Relaxed surfaces of GeAs (C2/c)

Miller indices refer to the conventional cell with roughly a = 10.8 Å, b = 10.8 Å, c = 15.2 Å, beta = 104.6°. A slab's termination, or an adsorbate's site, needn't be the most stable one. Unless it was free, the lattice is the bulk crystal's, which may come from another functional.

A (001) slab (16 As and 16 Ge atoms), relaxed in r2SCAN:
32
Lattice="7.6649 0 0 -0.0012 7.6649 0 0 0 24.8564" pbc="T T F"
As 2.293 0.021 6.979
As 6.234 1.928 6.961
As 2.293 3.832 6.981
As 6.24 5.756 6.964
Ge 7.622 0.012 7.624
Ge 7.624 3.84 7.632
Ge 2.667 1.925 8.526
Ge 2.666 5.76 8.496
Ge 5.017 1.929 9.135
Ge 5.012 5.754 9.132
Ge 0.061 0.01 10.041
Ge 0.059 3.842 10.051
As 5.386 0.008 10.669
As 1.448 1.924 10.709
As 5.382 3.841 10.676
As 1.462 5.761 10.678
As 5.414 5.891 14.148
As 3.498 1.956 14.18
As 7.331 1.953 14.187
As 1.577 5.876 14.179
Ge 3.496 7.279 14.806
Ge 7.328 7.278 14.816
Ge 1.585 2.327 15.724
Ge 5.41 2.322 15.721
Ge 5.413 4.672 16.33
Ge 1.578 4.672 16.36
Ge 3.498 7.379 17.224
Ge 7.326 7.382 17.232
As 1.583 1.098 17.893
As 5.411 1.105 17.895
As 3.506 5.046 17.875
As 7.318 5.046 17.877
